Relaxed surfaces of SrCO3 (Cmcm)

Miller indices refer to the conventional cell with roughly a = 4.3 Å, b = 10.9 Å, c = 7.1 Å. A slab's termination, or an adsorbate's site, needn't be the most stable one. Unless it was free, the lattice is the bulk crystal's, which may come from another functional.

A (110) slab (6 C, 18 O and 6 Sr atoms), relaxed in r2SCAN with the first 10 atoms held:
30
Lattice="5.7935 0 0 0 7.1328 0 0 0 26.2119" pbc="T T F"
O 5.107 5.35 11.849
C 0.504 5.35 12.351
O 1.112 4.248 12.608
O 1.112 6.451 12.608
Sr 1.339 1.783 12.703
Sr 3.248 5.35 13.509
O 3.475 0.682 13.604
O 3.475 2.885 13.604
C 4.083 1.783 13.861
O 5.274 1.783 14.363
O 1.124 5.35 7.805
C 2.357 5.35 8.068
O 3.022 4.239 8.229
O 3.022 6.46 8.229
Sr 3.123 1.783 8.644
Sr 5.052 5.35 9.291
O 5.206 0.684 9.575
O 5.206 2.882 9.575
C 0.036 1.783 9.785
O 1.264 1.783 10.2
O 3.324 5.35 16.012
C 4.551 5.35 16.427
O 5.175 4.25 16.637
O 5.175 6.449 16.637
Sr 5.329 1.783 16.92
Sr 1.465 5.35 17.568
O 1.565 0.672 17.983
O 1.565 2.894 17.983
C 2.231 1.783 18.143
O 3.463 1.783 18.407

A (100) slab (10 C, 30 O and 10 Sr atoms), relaxed in r2SCAN with the first 10 atoms held:
50
Lattice="7.1328 0 0 0 10.6763 0 0 0 24.4059" pbc="T T F"
Sr 1.783 1.036 12.203
O 4.248 1.282 12.203
O 6.451 1.282 12.203
C 5.35 1.942 12.203
O 5.35 3.234 12.203
O 1.783 7.442 12.203
C 1.783 8.734 12.203
O 0.682 9.394 12.203
O 2.885 9.394 12.203
Sr 5.35 9.64 12.203
O 4.244 1.252 7.492
O 6.455 1.252 7.492
O 0.678 9.424 7.492
O 2.888 9.424 7.492
C 5.35 1.94 7.601
C 1.783 8.736 7.601
Sr 1.783 0.995 7.726
Sr 5.35 9.682 7.726
O 5.35 3.176 7.821
O 1.783 7.5 7.821
O 1.783 2.064 9.922
Sr 5.35 4.322 9.944
Sr 1.783 6.355 9.944
O 5.35 8.612 9.922
C 1.783 3.366 9.967
O 0.681 4.016 9.99
O 2.885 4.016 9.99
O 4.247 6.66 9.99
O 6.452 6.66 9.99
C 5.35 7.311 9.967
C 1.783 3.366 14.439
O 0.681 4.016 14.416
O 2.885 4.016 14.416
O 4.247 6.66 14.416
O 6.452 6.66 14.416
C 5.35 7.311 14.439
O 1.783 2.064 14.484
Sr 5.35 4.322 14.462
Sr 1.783 6.355 14.462
O 5.35 8.612 14.484
O 5.35 3.176 16.585
O 1.783 7.5 16.585
Sr 1.783 0.995 16.68
Sr 5.35 9.682 16.68
C 5.35 1.94 16.805
C 1.783 8.736 16.805
O 4.244 1.252 16.914
O 6.455 1.252 16.914
O 0.678 9.424 16.914
O 2.888 9.424 16.914
